Relaxed surfaces of MgY2S4 (I-4m2)

Miller indices refer to the conventional cell with roughly a = 3.9 Å, c = 20.7 Å. A slab's termination, or an adsorbate's site, needn't be the most stable one. Unless it was free, the lattice is the bulk crystal's, which may come from another functional.

A (001) slab (1 Mg, 4 S and 2 Y atoms), relaxed in r2SCAN+rVV10:
7
Lattice="3.8316 0 0 0 3.8316 0 0 0 23.8105" pbc="T T F"
S 0 0 7.562
Y 1.916 1.916 8.408
S 1.916 0 10.412
Mg 0 0 11.905
S 0 1.916 13.398
Y 1.916 1.916 15.403
S 0 0 16.249

A (114) slab (5 Mg, 20 S and 10 Y atoms), relaxed in r2SCAN+rVV10:
35
Lattice="5.4187 0 0 2.7093 11.9123 0 0 0 26.5859" pbc="T T F"
S 4.093 10.343 7.826
Y 2.542 0.851 7.941
S 5.253 1.397 7.891
Mg 5.213 8.443 8.692
S 4.316 6.272 8.841
S 2.654 3.276 9.015
Y 5.439 3.876 9.345
Y 2.692 11.369 10.004
S 6.889 8.93 10.316
S 2.685 0.117 10.479
Mg 2.832 6.892 10.71
S 5.407 1.989 11.379
S 1.406 5.057 11.445
Y 2.715 2.663 11.744
Y 5.433 10.092 12.477
S 4.088 7.689 12.682
S 2.72 10.785 12.783
Mg 5.435 5.75 13.293
S 2.72 0.715 13.803
S 4.088 3.811 13.904
Y 5.433 1.408 14.109
Y 2.715 8.838 14.842
S 6.825 6.444 15.141
S 5.407 9.512 15.207
Mg 2.832 4.608 15.876
S 2.685 11.383 16.107
S 1.47 2.57 16.27
Y 2.692 0.131 16.582
Y 5.439 7.624 17.241
S 2.654 8.225 17.571
S 4.316 5.229 17.745
Mg 5.213 3.057 17.894
Y 2.542 10.65 18.645
S 5.253 10.103 18.695
S 4.093 1.158 18.76

A (112) slab (8 Mg, 32 S and 16 Y atoms), relaxed in r2SCAN+rVV10:
56
Lattice="10.8373 0 0 0 10.9491 0 0 0 25.8003" pbc="T T F"
S 9.52 9.009 8.426
S 4.881 9.088 8.462
S 10.67 4.037 8.613
S 5.219 4.05 8.586
Y 7.952 3.518 8.74
Y 2.545 3.618 8.756
S 1.589 1.096 9.215
S 6.877 1.209 9.24
S 8.043 6.121 9.25
S 2.614 6.242 9.234
Mg 7.219 9.76 9.206
Y 10.757 6.83 9.384
Y 5.425 6.753 9.47
Mg 10.738 10.416 9.839
Mg 3.245 10.233 9.905
S 1.429 8.712 11.028
Y 5.408 2.644 11.065
Y 10.803 2.782 11.151
S 6.869 8.449 11.269
S 2.664 3.502 11.377
S 8.09 3.471 11.415
S 9.595 0.425 11.818
S 4.148 0.391 11.902
S 5.364 5.418 11.883
S 10.829 5.585 11.85
Y 8.118 6.24 12.046
Y 2.696 6.296 12.024
Mg 0.106 9.63 12.928
Mg 5.524 9.586 12.872
Y 2.699 2.027 13.755
Y 8.115 1.971 13.776
S 10.782 2.85 13.917
S 9.566 7.876 13.899
S 5.41 2.683 13.95
S 4.176 7.842 13.983
S 2.671 4.796 14.386
S 8.083 4.766 14.423
S 1.451 10.767 14.532
Y 5.385 5.485 14.65
Y 10.827 5.624 14.735
S 6.848 10.505 14.772
Mg 8.664 8.983 15.895
Mg 5.319 8.8 15.961
Y 0.007 1.515 16.331
Y 5.339 1.437 16.416
S 8.033 2.026 16.566
S 2.624 2.146 16.551
S 1.458 7.058 16.561
S 7.008 7.172 16.586
Mg 1.801 9.457 16.595
Y 7.963 4.649 17.044
Y 2.533 4.749 17.06
S 5.252 4.23 17.188
S 10.637 4.217 17.214
S 10.299 10.129 17.339
S 4.102 10.207 17.374
